Relaxed structures: amorphous SiO2/HfO2 with an oxide layer of 50% B and 50% Ga

Each slab has the added oxide between SiO2 below and HfO2 above. Learned potentials melted, quenched and relaxed it. DFT then relaxed only its middle, for up to 12 steps.

A slab (B4Ga4Hf24O108Si24), relaxed in r2SCAN:
164
Lattice="10.5 0 0 0 10.5 0 0 0 28" pbc="T T F"
O 4.016 4.548 5.026
O 1.372 5.433 5.146
O 9.2 5.596 5.098
O 5.059 8.904 5.107
O 6.581 5.103 5.232
O 3.246 7.139 5.206
O 7.426 7.683 5.271
O 7.062 10.428 5.344
O 5.934 2.507 5.39
O 8.515 2.015 5.493
O 2.529 9.743 5.484
Si 2.9 5.617 5.614
O 0.161 3.307 5.666
Si 5.436 4.038 5.698
Si 7.759 6.128 5.681
O 0.315 0.647 5.796
Si 0.003 4.905 5.819
Si 3.629 8.592 5.778
Si 6.535 8.962 5.773
Si 7.073 1.446 5.924
Si 9.963 1.967 6.196
Si 1.467 10.311 6.569
O 2.956 5.472 7.239
O 5.168 4.098 7.313
O 7.894 6.068 7.291
O 0.84 8.974 7.288
O 10.377 5.223 7.418
O 3.792 8.636 7.413
O 6.391 8.9 7.412
O 7.075 1.338 7.542
O 2.117 0.875 7.643
O 9.82 1.981 7.816
O 5.305 6.587 7.772
Si 4.356 5.309 8.037
O 4.625 1.343 8.122
Si 5.158 8.145 8.155
Si 9.157 5.873 8.271
O 9.617 7.381 8.615
Si 10.405 8.751 8.603
O 9.39 10.03 8.713
Si 6.075 1.538 8.759
Si 3.186 1.105 8.871
Si 9.805 1.046 9.154
O 6.569 2.916 9.495
O 3.998 5.205 9.578
O 8.661 5.216 9.662
O 5.26 8.415 9.73
O 3.048 10.283 9.8
O 0.88 8.721 9.894
O 0.695 0.843 9.991
O 3.127 2.339 9.969
O 6.444 0.673 10.141
O 8.853 1.731 10.262
Si 1.586 10.044 10.479
Si 7.314 1.999 10.647
O 6.258 4.88 10.875
Si 7.684 5.621 10.898
O 7.314 7.2 10.941
Si 4.702 5.237 11.028
Si 5.83 7.874 11.144
Si 3.167 2.685 11.571
O 4.741 6.747 11.65
O 3.884 4.122 11.841
O 1.74 9.898 12.034
O 7.253 2.584 12.15
O 1.642 2.805 12.11
O 5.985 9.057 12.216
O 8.382 5.064 12.251
O 3.875 1.593 12.536
O 9.706 2.936 12.864
Si 8.262 3.6 12.951
Si 0.626 2.371 13.265
B 1.351 10.011 13.364
B 6.391 9.395 13.466
O 0.503 0.768 13.575
O 0.477 8.952 13.924
O 7.631 9.106 14.015
O 2.56 9.953 14.233
Hf 4.097 0.855 14.332
O 5.514 9.985 14.332
O 7.823 3.857 14.49
O 1.081 3.043 14.702
O 3.953 4.036 14.75
O 8.474 1.178 14.906
Hf 9.454 9.994 14.895
O 5.603 2.295 15.038
O 1.319 6.038 15.103
Ga 2.268 4.455 15.251
O 6.868 6.736 15.264
Hf 1.979 8.279 15.377
B 4.808 3.32 15.514
O 3.657 7.301 15.55
Ga 7.933 5.386 15.561
Ga 6.952 8.442 15.763
O 3.068 1.53 15.935
B 0.203 6.307 15.916
O 9.736 5.365 16.126
Hf 7.573 2.293 16.199
O 0.251 0.101 16.281
O 0.231 7.567 16.443
O 8.559 9.03 16.495
Hf 0.788 1.949 16.576
O 4.891 3.469 16.912
O 2.089 3.789 16.988
O 7.377 4.337 17
O 5.703 8.965 17.008
O 2.617 9.119 17.039
O 9.49 2.74 17.093
Hf 4.152 7.58 17.454
O 6.871 1.112 17.603
Ga 3.574 2.201 17.63
O 5.469 6.244 18.137
O 2.551 6.517 18.113
O 1.768 1.465 18.251
Hf 9.369 8.344 18.269
Hf 9.182 4.491 18.412
O 9.029 6.456 18.427
Hf 5.848 4.45 18.533
O 4.224 0.78 18.569
Hf 5.978 10.17 18.634
Hf 2.284 4.779 18.769
Hf 2.375 10.087 18.757
O 3.976 3.651 19.149
O 0.492 4.003 19.143
O 0.611 8.983 19.121
O 7.637 8.983 19.145
O 4.106 8.857 19.179
O 7.584 3.678 19.276
O 2.334 4.894 20.84
O 5.836 4.895 20.839
O 9.335 4.894 20.838
O 5.836 10.145 20.849
O 2.333 10.146 20.851
O 9.333 10.146 20.854
O 2.335 2.365 21.038
O 5.832 2.366 21.039
O 9.333 2.367 21.04
O 2.334 7.62 21.043
O 5.833 7.619 21.043
O 9.334 7.619 21.044
Hf 0.584 3.48 21.32
Hf 4.083 3.479 21.323
Hf 7.582 3.481 21.321
Hf 0.584 8.733 21.336
Hf 4.085 8.732 21.333
Hf 7.584 8.733 21.334
Hf 2.334 0.896 22.433
Hf 5.833 0.894 22.432
Hf 9.332 0.898 22.434
Hf 2.333 6.141 22.425
Hf 5.833 6.142 22.425
Hf 9.333 6.14 22.425
O 0.583 4.846 22.795
O 4.085 4.845 22.796
O 7.586 4.846 22.796
O 0.585 10.1 22.81
O 4.088 10.098 22.807
O 7.582 10.099 22.81
O 0.584 2.042 22.85
O 4.082 2.04 22.853
O 7.582 2.042 22.851
O 0.584 7.286 22.854
O 4.082 7.286 22.855
O 7.582 7.286 22.854

A slab (B4Ga4Hf24O108Si24), relaxed in r2SCAN:
164
Lattice="10.5 0 0 0 10.5 0 0 0 29" pbc="T T F"
O 4.233 2.712 5.345
O 6.726 3.791 5.275
O 1.91 1.123 5.735
O 9.252 4.657 5.771
O 4.84 5.424 5.939
Si 5.255 3.833 5.96
O 0.233 6.815 6.088
O 0.331 9.541 6.11
Si 3.357 1.663 6.261
Si 7.985 3.82 6.303
O 4.16 0.255 6.489
O 8.288 2.269 6.622
O 8.543 8.26 6.564
Si 10.364 5.351 6.727
Si 10.164 8.204 6.723
Si 1.011 0.326 6.836
O 1.026 4.237 6.87
O 6.202 9.382 6.963
O 4.175 7.852 7.095
Si 4.406 6.244 7.305
Si 4.647 9.438 7.342
O 10.489 1.35 7.542
O 2.946 2.609 7.542
O 5.408 3.419 7.557
Si 7.622 9.087 7.617
O 7.623 4.59 7.693
O 3.037 5.492 7.696
Si 8.918 1.454 7.86
Si 2.288 4.052 7.871
O 8.337 10.475 7.954
O 1.908 10.267 8.06
O 9.9 5.67 8.259
O 10.433 8.205 8.338
Si 6.268 4.406 8.546
O 5.475 5.844 8.513
O 4.267 9.809 8.883
O 7.386 8.302 9.002
O 8.599 2.178 9.257
Si 10.288 6.881 9.265
O 1.801 3.919 9.41
Si 2.75 10.073 9.395
O 6.082 1.245 10.041
O 6.645 3.766 9.991
O 1.168 6.417 9.99
Si 7.307 2.268 10.252
O 9.22 7.231 10.435
O 1.802 9.199 10.403
Si 7.969 8.269 10.527
O 2.895 0.759 10.615
Si 1.686 5 10.604
O 8.452 9.71 11.162
Ga 4.876 0.783 11.301
O 3.165 5.087 11.283
O 0.15 0.612 11.45
O 6.769 7.672 11.405
Si 1.61 10.412 11.508
O 8.111 1.856 11.625
O 0.629 4.552 11.765
Si 9.058 0.532 11.926
O 5.038 9.634 11.944
O 4.27 7.198 12.262
Si 5.543 8.182 12.342
O 4.944 1.934 12.669
Si 3.496 5.864 12.679
O 2.113 10.023 12.942
Si 0.738 5.08 13.306
O 2.026 6.09 13.354
O 8.999 0.532 13.539
O 4.356 5.031 13.784
O 9.939 5.917 13.801
O 6.144 8.035 13.849
B 4.709 1.978 13.984
O 0.898 3.821 14.321
Ga 2.523 0.15 14.536
O 3.452 1.795 14.545
O 6.52 10.188 14.745
O 5.804 2.208 14.84
B 6.666 8.846 14.783
Hf 7.763 1.179 14.939
B 9.775 6.047 15.157
Si 4.271 5.324 15.403
O 1.224 0.981 15.581
O 3.996 6.895 15.651
O 0.21 6.863 15.833
O 7.363 8.252 15.836
Hf 1.785 2.949 15.852
O 8.894 5.329 15.857
O 3.107 4.39 16.044
O 2.984 9.531 15.958
O 5.638 4.921 16.16
O 7.849 2.928 16.255
Ga 6.018 3.21 16.39
O 8.561 0.429 16.519
Ga 2.091 0.188 17.125
B 0.525 6.623 17.117
Hf 3.585 7.894 17.262
O 2.926 1.876 17.408
O 0.386 3.234 17.403
Si 6.963 8.189 17.373
Hf 8.945 4.178 17.463
O 1.698 7.018 17.72
O 5.474 8.9 17.655
O 10.28 5.859 18.012
O 6.984 6.728 17.991
O 0.436 10.187 17.956
O 5.582 2.469 18.051
Hf 8.982 0.318 18.374
O 4.127 6.385 18.516
O 7.787 9.103 18.481
O 2.947 9.439 18.609
O 8.938 2.398 18.771
O 7.459 4.456 18.931
Hf 3.686 2.504 19.16
O 2.255 4.008 19.377
Hf 5.813 5.982 19.391
Hf 0.573 2.634 19.47
Hf 6.855 2.675 19.628
Hf 1.176 5.892 19.554
Hf 5.965 9.749 19.567
O 7.398 0.694 19.687
Hf 1.341 9.732 19.707
O 2.17 1.288 19.753
O 0.508 7.836 20.05
O 10.276 0.714 20.129
O 4.896 0.941 20.072
O 5.098 4.068 20.078
O 10.331 4.428 20.116
O 5.429 7.888 20.183
O 1.09 2.598 21.737
O 6.34 2.6 21.736
O 1.088 6.088 21.738
O 6.339 6.091 21.738
O 1.086 9.589 21.735
O 6.336 9.594 21.733
O 3.812 2.591 21.937
O 9.061 2.592 21.931
O 3.81 6.088 21.938
O 9.06 6.091 21.934
O 3.808 9.587 21.931
O 9.059 9.592 21.925
Hf 4.922 0.838 22.218
Hf 10.174 0.842 22.217
Hf 4.927 4.34 22.225
Hf 10.177 4.341 22.221
Hf 4.922 7.838 22.221
Hf 10.173 7.841 22.218
Hf 2.338 2.588 23.324
Hf 7.588 2.59 23.321
Hf 2.336 6.086 23.326
Hf 7.588 6.091 23.323
Hf 2.335 9.585 23.322
Hf 7.587 9.591 23.317
O 1.04 0.842 23.691
O 3.48 0.833 23.744
O 6.291 0.844 23.69
O 8.732 0.838 23.742
O 1.043 4.341 23.699
O 6.294 4.344 23.7
O 8.736 4.339 23.744
O 1.039 7.838 23.694
O 3.481 7.838 23.748
O 6.292 7.845 23.692
O 8.732 7.844 23.743
O 3.486 4.336 23.75

A slab (B4Ga4Hf24O108Si24), relaxed in r2SCAN:
164
Lattice="10.5 0 0 0 10.5 0 0 0 29" pbc="T T F"
O 2.177 1.953 5.159
O 4.917 3.121 5.421
O 10.025 1.533 5.577
O 7.594 2.522 5.673
O 1.139 9.95 5.679
O 7.888 10.375 5.806
Si 1.027 1.058 5.937
Si 3.613 2.255 5.932
O 4.228 0.771 6.106
Si 8.544 1.323 6.221
O 7.317 7.693 6.203
Si 6.32 3.353 6.258
O 6.665 4.953 6.265
O 0.892 7.412 6.417
O 9.104 5.886 6.538
O 3.289 8.769 6.557
Si 1.653 8.799 6.726
O 0.946 4.78 6.76
Si 7.544 6.204 6.845
Si 7.343 9.203 6.806
Si 0.102 6.146 7.067
Si 4.272 9.977 7.075
O 3.107 3.1 7.232
O 5.803 9.532 7.197
O 1.308 1.248 7.542
O 6.145 2.661 7.736
Si 2.081 4.221 7.767
O 8.712 1.345 7.866
O 3.034 5.487 8.123
O 8.376 9.32 8.086
O 1.35 9.315 8.267
O 7.179 6.339 8.424
O 3.615 0.023 8.46
O 10.498 6.438 8.647
Si 2.012 0.276 8.654
Si 8.544 0.18 8.99
O 1.242 4.103 9.203
Si 5.758 2.88 9.276
O 4.848 4.172 9.342
O 4.921 6.776 9.412
Si 3.943 5.494 9.455
Si 0.367 5.356 9.818
Si 6.477 6.724 9.786
O 7.233 0.386 9.948
O 4.987 1.608 9.977
O 9.725 0.029 10.085
O 1.914 0.953 10.1
O 7.015 3.1 10.262
O 9.457 4.712 10.318
O 6.795 8.093 10.554
O 3.221 5.451 10.85
Si 5.984 0.729 10.919
O 7 5.633 10.909
O 0.866 6.295 11.034
Si 8.498 5.315 11.442
O 5.41 9.891 11.621
Si 1.963 1.252 11.678
Si 9.953 10.196 11.67
O 0.018 8.695 11.808
Ga 6.395 3.489 11.929
Si 5.922 8.369 11.926
O 2.36 2.765 12.087
O 0.514 0.796 12.232
O 9.108 6.553 12.25
Si 0.149 7.142 12.216
O 6.06 1.66 12.341
O 4.725 7.389 12.28
O 3.154 0.402 12.429
Ga 4.063 5.69 12.429
O 8.157 4.097 12.552
O 8.602 10.373 12.561
O 5.247 4.388 12.887
B 2.879 3.323 13.238
O 10.422 4.067 13.204
O 6.976 8.381 13.159
O 2.722 4.697 13.399
B 3.008 9.986 13.434
B 9.178 3.758 13.489
O 0.866 6.84 13.633
O 2.014 9.152 13.656
Si 7.801 9.619 13.77
Hf 5.141 1.157 14.213
Ga 1.022 5.13 14.203
O 3.393 2.544 14.27
O 6.766 0.081 14.525
O 3.985 9.997 14.451
O 8.757 3.206 14.658
O 8.896 9.039 14.813
O 6.454 2.623 15.023
O 4.022 7.048 15.176
B 7.588 3.322 15.299
Hf 2.674 8.487 15.455
O 1.693 4.374 15.736
O 9.988 5.68 15.996
O 0.763 8.706 16.055
Si 9.711 8.934 16.166
O 1.195 1.497 16.34
O 4.519 1.462 16.343
Hf 2.701 2.732 16.43
O 7.419 4.083 16.447
O 4.482 4.169 16.646
Ga 5.763 2.922 16.787
Hf 4.456 6.113 16.834
Hf 8.426 5.721 17.209
O 2.482 6.848 17.162
O 6.313 6.831 17.171
O 9.088 7.768 17.164
O 3.196 9.44 17.218
O 9.468 10.21 17.214
Hf 0.93 5.281 17.442
O 6.27 9.91 17.746
Hf 0.739 0.785 18.112
O 2.192 3.872 18.116
Hf 4.462 0.325 18.229
O 6.301 2.038 18.29
O 9.696 4.751 18.343
Hf 7.879 0.579 18.378
O 2.745 1.504 18.392
O 9.553 1.864 18.499
Hf 2.676 8.066 18.83
Hf 6.256 8.077 18.839
O 4.374 6.587 18.939
O 0.938 9.332 18.934
O 7.95 6.645 19.113
O 0.87 6.692 19.081
Hf 9.717 8.238 19.06
O 4.429 9.093 19.344
O 8.032 9.283 19.367
O 4.421 3.882 19.955
O 7.838 3.895 20.023
O 4.56 1.274 20.144
O 7.787 1.346 20.231
O 0.903 1.379 20.171
Hf 2.626 2.896 20.2
O 0.889 3.882 20.217
Hf 9.63 2.965 20.369
Hf 6.124 2.91 20.453
O 2.635 7.364 20.822
O 6.137 7.363 20.816
O 9.649 7.36 20.821
Hf 0.907 5.827 21.02
Hf 4.407 5.83 21.019
Hf 7.911 5.828 21.018
O 2.655 4.841 21.517
O 6.157 4.844 21.516
O 9.655 4.837 21.526
O 2.64 9.935 21.498
O 6.145 9.936 21.487
O 9.64 9.931 21.501
Hf 0.885 0.533 22.046
Hf 4.387 0.536 22.035
Hf 7.888 0.535 22.047
O 2.645 1.871 22.201
O 6.144 1.871 22.203
O 9.646 1.867 22.219
Hf 2.642 8.267 22.627
Hf 6.143 8.272 22.622
Hf 9.646 8.263 22.629
O 0.897 7.012 22.765
O 4.396 7.016 22.759
O 7.896 7.018 22.756
O 0.892 9.453 23.347
O 4.398 9.458 23.339
O 7.886 9.456 23.347

A slab (B4Ga4Hf24O108Si24), relaxed in r2SCAN:
164
Lattice="10.5 0 0 0 10.5 0 0 0 29" pbc="T T F"
O 4.544 0.043 5.537
O 7.251 0.693 5.454
O 0.292 7.362 5.484
O 1.915 9.595 5.609
O 9.718 9.804 5.569
O 3.735 7.748 5.679
O 5.562 2.706 5.927
O 0.119 4.393 5.902
Si 5.759 1.071 6.091
Si 0.486 8.895 6.054
Si 3.477 9.357 6.059
Si 8.717 0.44 6.186
O 9.642 1.796 6.184
O 4.323 5.068 6.184
Si 0.344 5.976 6.381
Si 3.5 6.407 6.641
Si 5.507 4.121 6.799
Si 10.071 3.192 6.896
O 6.832 5.11 6.931
O 1.92 6.02 6.859
O 9.479 6.137 7.31
O 5.866 0.78 7.687
O 8.721 3.647 7.661
O 0.529 8.757 7.688
O 3.595 9.379 7.688
O 8.28 10.356 7.657
Si 8.234 5.179 7.798
O 0.654 3.058 8.113
O 4.152 6.838 8.068
O 6.113 8.684 8.073
O 5.189 3.599 8.307
Si 6.819 10.139 8.34
Si 4.563 8.34 8.492
O 0.574 0.648 8.684
O 2.958 2.131 8.705
Si 1.377 2.003 9.084
Si 0.458 9.596 9.06
Si 4.182 2.978 9.337
O 7.879 5.69 9.254
O 9.573 9.118 9.827
O 6.917 10.414 9.914
O 4.404 8.299 10.138
O 5.12 2.034 10.241
O 3.758 4.26 10.245
O 1.609 9.287 10.156
O 1.339 2.2 10.697
Si 7.76 5.7 10.848
O 8.227 1.868 11.24
O 6.204 5.367 11.176
Si 7.368 0.49 11.348
O 8.281 7.179 11.321
Si 9.128 8.573 11.31
O 8.684 4.511 11.454
Si 4.69 4.828 11.465
Si 4.109 7.793 11.675
Si 4.903 1.923 11.832
Si 1.409 9.207 11.781
O 3.916 6.18 11.913
O 3.504 1.162 12.046
O 8.223 9.762 12.004
Si 1.942 1.621 12.102
O 0.032 8.404 12.123
O 6.075 0.887 12.284
Si 8.469 3.12 12.265
O 2.744 8.46 12.282
O 1.205 0.201 12.409
O 4.797 3.468 12.413
O 5.306 8.233 12.676
O 9.827 2.741 13.109
O 1.935 2.798 13.197
O 7.269 3.331 13.303
O 0.125 5.464 14.042
B 9.864 2.624 14.453
O 8.02 8.344 14.491
Hf 5.909 8.682 14.476
B 9.536 5.486 14.585
Si 2.049 2.866 14.817
B 8.174 9.734 14.778
O 6.94 10.356 14.761
O 9.333 10.316 15.147
O 8.747 2.503 15.214
Hf 6.823 3.495 15.232
O 5.548 4.973 15.2
O 8.362 5.473 15.18
O 2.721 1.51 15.332
O 0.467 2.624 15.291
O 4.125 9.386 15.298
O 2.643 4.221 15.409
B 2.968 8.561 15.574
O 1.802 9.183 15.623
Ga 3.93 5.409 15.784
Ga 4.164 0.736 15.926
O 5.532 2.034 15.896
O 3.128 7.211 15.909
Ga 8.021 7.155 16.012
O 6.13 7.55 16.126
Ga 0.094 9.418 16.146
O 9.715 7.84 16.529
Hf 9.35 1.919 17.123
O 7.525 3.132 17.171
O 0.137 0.239 17.501
O 4.565 0.456 17.699
O 4.162 5.616 17.692
O 7.836 6.638 17.848
O 7.872 0.659 17.864
Hf 6.165 1.842 17.933
O 0.804 5.719 17.875
Hf 2.457 6.915 18.089
Hf 5.854 7.056 18.273
O 10.18 3.077 18.401
Hf 9.751 7.044 18.483
O 3.98 8.207 18.512
O 1.11 8.305 18.525
O 5.417 3.185 19.043
O 6.318 8.765 19.16
O 2.473 3.449 19.409
Hf 0.736 4.371 19.442
Hf 4.382 9.935 19.431
Hf 0.619 10.074 19.412
O 9.348 8.725 19.475
Hf 4.14 4.499 19.55
Hf 7.845 10.037 19.563
O 2.519 0.192 19.827
O 6.036 0.687 19.889
O 2.534 6.034 19.893
O 5.693 5.99 19.887
O 9.536 0.711 20.003
O 9.731 5.789 19.982
O 0.761 4.68 21.605
O 4.26 4.678 21.603
O 7.758 4.68 21.606
O 0.762 9.931 21.602
O 4.259 9.927 21.604
O 7.758 9.93 21.601
O 0.761 1.957 21.798
O 4.26 1.954 21.799
O 7.759 1.956 21.797
O 0.759 7.205 21.797
O 4.26 7.202 21.798
O 7.759 7.205 21.798
Hf 2.509 0.84 22.089
Hf 6.009 0.84 22.089
Hf 9.509 0.842 22.085
Hf 2.508 6.089 22.087
Hf 6.008 6.089 22.089
Hf 9.508 6.091 22.089
Hf 0.761 3.425 23.189
Hf 4.26 3.424 23.187
Hf 7.76 3.425 23.189
Hf 0.761 8.675 23.185
Hf 4.26 8.673 23.188
Hf 7.76 8.675 23.185
O 2.51 2.275 23.616
O 6.01 2.275 23.615
O 9.51 2.277 23.613
O 2.51 4.716 23.56
O 6.007 4.716 23.561
O 9.509 4.719 23.562
O 2.509 7.525 23.612
O 6.01 7.525 23.614
O 9.51 7.528 23.613
O 2.509 9.966 23.561
O 6.01 9.966 23.56
O 9.509 9.968 23.555

A slab (B4Ga4Hf24O108Si24), relaxed in r2SCAN:
164
Lattice="10.5 0 0 0 10.5 0 0 0 29" pbc="T T F"
O 6.674 5.241 5.398
O 9.338 4.465 5.538
O 5.724 2.921 5.642
O 8.583 6.984 5.627
O 5.652 0.36 5.771
O 0.932 2.723 5.914
O 3.814 4.537 5.853
O 0.122 8.522 5.869
O 7.84 9.416 5.866
Si 8.158 5.497 6.027
O 5.369 8.294 6.018
O 1.144 0.239 6.112
Si 5.435 4.437 6.096
O 3.397 1.702 6.205
O 3.029 6.829 6.234
Si 9.041 8.372 6.284
Si 5.002 1.686 6.388
Si 6.322 9.556 6.432
Si 0.051 3.935 6.492
Si 1.845 1.586 6.615
O 1.177 5.092 6.714
Si 1.333 9.261 6.716
Si 2.759 5.348 6.816
Si 4.019 7.942 6.85
O 2.973 9.179 6.759
O 5.596 4.886 7.659
O 8.157 5.403 7.655
O 5.412 1.902 7.933
O 9.838 3.473 7.887
O 8.956 8.503 7.905
O 6.14 9.698 8.05
O 1.737 1.59 8.234
O 4.577 7.365 8.286
O 0.969 8.95 8.273
O 3.217 5.222 8.398
Si 8.679 4.283 8.705
Si 4.744 5.787 8.712
Si 9.995 9.21 8.918
O 9.903 0.354 8.967
Si 6.376 2.129 9.231
O 7.448 3.324 9.163
Si 0.688 1.285 9.494
Si 6.412 9.861 9.619
O 7.22 0.788 9.651
O 9.112 5.145 9.973
O 5.349 5.59 10.146
O 0.234 2.709 10.199
O 7.2 8.633 10.309
O 9.817 8.562 10.371
O 5.349 2.331 10.497
O 5.048 10.208 10.458
O 1.402 0.455 10.729
Si 8.494 8.36 11.295
Si 4.91 1.044 11.388
Si 8.64 5.248 11.518
Si 0.511 3.413 11.656
O 1.839 4.369 11.686
Si 5.635 5.211 11.68
O 7.15 4.639 11.804
O 8.577 6.832 11.873
O 3.467 1.175 12.09
O 4.445 4.289 12.245
O 9.755 4.291 12.23
Si 1.84 0.884 12.263
O 5.529 6.571 12.5
O 8.457 9.444 12.461
O 0.91 2.175 12.603
O 5.946 0.885 12.7
Si 2.947 4.463 12.865
O 4.594 8.869 13.232
Ga 7.742 0.337 13.303
O 1.679 10.473 13.581
O 2.788 5.901 13.652
Si 5.276 7.525 13.733
O 8.831 1.546 13.95
O 2.815 3.374 14.026
Ga 5.079 10.375 14.037
O 6.738 7.725 14.41
O 6.819 10.063 14.795
B 3.316 6.134 14.892
O 4.412 6.913 14.999
Ga 1.283 0.525 15.276
B 9.126 1.75 15.285
B 6.987 8.753 15.26
O 4.024 0.193 15.422
O 10.409 1.581 15.736
Ga 3.401 3.664 15.709
B 3.949 1.454 15.843
O 4.83 2.467 15.763
O 2.898 5.427 16.042
O 8.156 2.124 16.184
O 2.629 1.906 16.273
O 7.299 8.502 16.532
O 1.565 9.839 16.624
O 6.561 0.426 18.036
O 3.89 3.874 18
O 6.671 3.921 18.019
O 1.27 7.281 17.988
O 3.818 7.401 17.998
O 9.115 0.325 18.054
Hf 7.776 2.147 18.101
O 1.415 3.911 18.081
O 9.186 3.956 18.075
Hf 2.474 9.03 18.098
O 3.606 0.38 18.244
O 8.873 7.325 18.2
Hf 2.475 5.662 18.299
Hf 7.811 9.293 18.253
Hf 2.634 2.243 18.372
Hf 7.949 5.506 18.408
Hf 5.156 0.376 19.543
O 1.037 1.907 19.524
Hf 5.244 3.906 19.516
O 6.279 5.873 19.495
Hf 10.409 7.402 19.54
O 6.245 8.951 19.506
O 1.006 9.273 19.5
Hf 10.476 3.832 19.565
Hf 4.942 7.422 19.65
Hf 10.245 0.362 19.667
O 6.231 2.15 19.741
O 0.999 5.647 19.816
O 9.01 2.14 20
O 3.724 5.624 20
O 3.766 2.224 20.051
O 8.997 5.549 20.086
O 3.724 9.089 20.07
O 8.998 9.135 20.074
O 4.905 0.369 21.708
O 10.156 0.377 21.712
O 4.899 3.872 21.703
O 10.15 3.886 21.709
O 4.906 7.367 21.711
O 10.158 7.391 21.72
O 2.375 0.375 21.904
O 7.625 0.376 21.908
O 2.37 3.875 21.896
O 7.622 3.881 21.903
O 2.376 7.378 21.907
O 7.628 7.38 21.915
Hf 3.486 2.126 22.185
Hf 8.735 2.13 22.189
Hf 3.49 5.624 22.186
Hf 8.74 5.63 22.199
Hf 3.491 9.126 22.191
Hf 8.744 9.13 22.203
Hf 0.902 0.379 23.297
Hf 6.151 0.373 23.296
Hf 0.902 3.879 23.292
Hf 6.148 3.874 23.291
Hf 0.908 7.38 23.302
Hf 6.153 7.373 23.299
O 2.045 2.129 23.715
O 4.851 2.125 23.662
O 7.293 2.127 23.714
O 10.101 2.138 23.663
O 2.052 5.624 23.714
O 4.855 5.618 23.665
O 7.297 5.623 23.724
O 10.109 5.634 23.672
O 2.051 9.13 23.72
O 4.856 9.122 23.669
O 7.297 9.127 23.726
O 10.107 9.138 23.683

A slab (B4Ga4Hf24O108Si24), relaxed in r2SCAN:
164
Lattice="10.5 0 0 0 10.5 0 0 0 29" pbc="T T F"
O 9.456 5.36 5.469
O 6.75 5.894 5.491
O 4.896 7.964 5.465
O 4.37 0.25 5.766
O 0.571 7.324 5.766
O 1.628 4.806 5.852
O 4.18 5.397 5.923
O 2.514 9.02 5.867
Si 5.356 6.507 6.084
O 6.089 2.103 6.232
O 3.513 2.834 6.21
Si 0.357 5.767 6.205
Si 4.083 9.208 6.189
O 0.042 10.028 6.22
Si 8.049 5.33 6.296
Si 1.043 8.726 6.426
Si 3.06 4.377 6.524
Si 4.574 1.642 6.583
O 7.927 3.803 6.804
O 8.487 1.21 7.001
Si 7.349 2.369 7.213
Si 9.803 0.37 7.423
O 8.207 6.273 7.616
O 5.62 6.753 7.667
O 0.142 5.611 7.825
O 4.476 9.098 7.77
O 1.114 8.47 8.018
O 0.369 1.413 8.128
O 2.906 4.525 8.147
O 4.504 1.344 8.188
Si 4.758 7.742 8.604
O 9.441 9.755 8.552
O 6.78 2.412 8.749
Si 9.351 6.058 8.73
O 3.315 7.041 8.771
Si 0.017 8.71 9.176
Si 2.826 5.629 9.318
Si 5.624 1.438 9.378
O 9.66 7.407 9.406
Si 0.746 1.967 9.605
O 6.364 0.066 9.844
O 10.137 3.097 9.789
O 2.259 2.541 9.892
O 8.874 5.146 10.027
O 5.59 8.088 9.954
O 1.447 5.955 10.126
O 3.913 5.233 10.434
O 4.813 2.082 10.626
O 0.219 9.032 10.739
Si 6.559 9.187 10.702
O 0.509 0.895 10.768
O 8.076 8.638 10.901
Si 9.52 3.975 10.979
Si 3.304 2.337 11.15
Si 0.905 5.97 11.656
Si 9.512 8.459 11.733
O 0.268 4.528 11.898
Si 3.736 5.087 12.02
O 2.741 1.139 12.057
O 8.694 3.154 12.104
O 10.279 7.02 12.081
O 3.29 3.568 12.219
O 6.034 9.494 12.206
Si 1.151 0.778 12.259
O 2.372 6.04 12.546
O 5.071 5.559 12.67
O 1.264 9.839 12.927
O 0.274 1.805 13.147
O 9.16 9.018 13.186
Si 9.293 2.422 13.495
O 6.405 7.232 13.573
Si 5.678 8.681 13.561
B 5.95 5.935 13.663
O 4.085 8.534 13.673
O 8.259 1.268 13.925
Ga 2.639 9.585 14.046
Ga 8.217 10.04 14.335
Ga 2.341 6.598 14.46
O 6.31 5.092 14.641
O 9.498 3.446 14.73
O 6.415 9.514 14.821
O 0.607 6.048 14.894
O 1.737 8.256 15.029
O 2.938 0.529 15.093
O 3.774 5.882 15.145
Ga 0.359 4.324 15.499
O 1.962 3.539 15.762
O 9.254 9.486 15.842
Hf 0.049 7.705 16.045
B 3.353 0.13 16.291
Hf 5.183 5.264 16.305
O 8.83 6.823 16.366
O 6.452 7.202 16.485
O 3.809 9.305 16.495
B 7.59 6.433 16.676
Hf 5.793 9.084 17.004
B 9.099 9.592 17.223
O 7.291 5.254 17.335
O 3.301 0.982 17.376
O 4.382 3.79 17.417
O 10.479 4.541 17.352
Hf 2.516 2.939 17.481
O 1.097 7.069 17.605
O 5.743 0.39 17.72
O 7.811 2.164 17.676
O 0.706 1.799 17.829
O 4.207 6.34 17.803
O 7.853 9.594 17.8
O 10.265 9.531 17.913
Hf 9.544 2.89 18.111
Hf 2.928 7.835 18.281
O 4.756 8.832 18.795
Hf 7.356 0.809 18.967
O 2.279 4.272 19.007
O 2.282 9.525 19.121
Hf 4.128 0.256 19.223
Hf 0.49 5.606 19.169
Hf 0.768 0.345 19.263
Hf 4.321 5.022 19.378
Hf 7.48 5.306 19.428
O 6.002 4.019 19.538
O 9.365 1.284 19.644
O 9.346 4.124 19.588
O 9.352 6.651 19.703
O 2.449 1.473 19.768
O 5.907 6.529 19.802
O 2.363 6.716 19.797
O 5.708 1.381 19.884
O 0.605 0.235 21.417
O 4.115 0.235 21.418
O 7.605 0.233 21.421
O 0.605 5.485 21.417
O 4.112 5.486 21.419
O 7.605 5.482 21.421
O 0.604 2.758 21.61
O 4.107 2.76 21.611
O 7.604 2.758 21.617
O 0.607 8.01 21.609
O 4.109 8.01 21.613
O 7.607 8.009 21.615
Hf 2.357 1.646 21.901
Hf 5.855 1.642 21.906
Hf 9.354 1.643 21.903
Hf 2.357 6.896 21.901
Hf 5.858 6.893 21.904
Hf 9.355 6.894 21.902
Hf 0.606 4.23 22.999
Hf 4.107 4.229 23.001
Hf 7.605 4.229 23.004
Hf 0.608 9.479 22.999
Hf 4.11 9.479 23.001
Hf 7.608 9.479 23.004
O 2.358 0.272 23.369
O 5.857 0.27 23.38
O 9.356 0.271 23.376
O 2.354 3.082 23.425
O 5.853 3.079 23.431
O 9.357 3.081 23.428
O 2.355 5.522 23.37
O 5.856 5.52 23.378
O 9.354 5.521 23.375
O 2.357 8.332 23.426
O 5.858 8.328 23.43
O 9.359 8.331 23.427
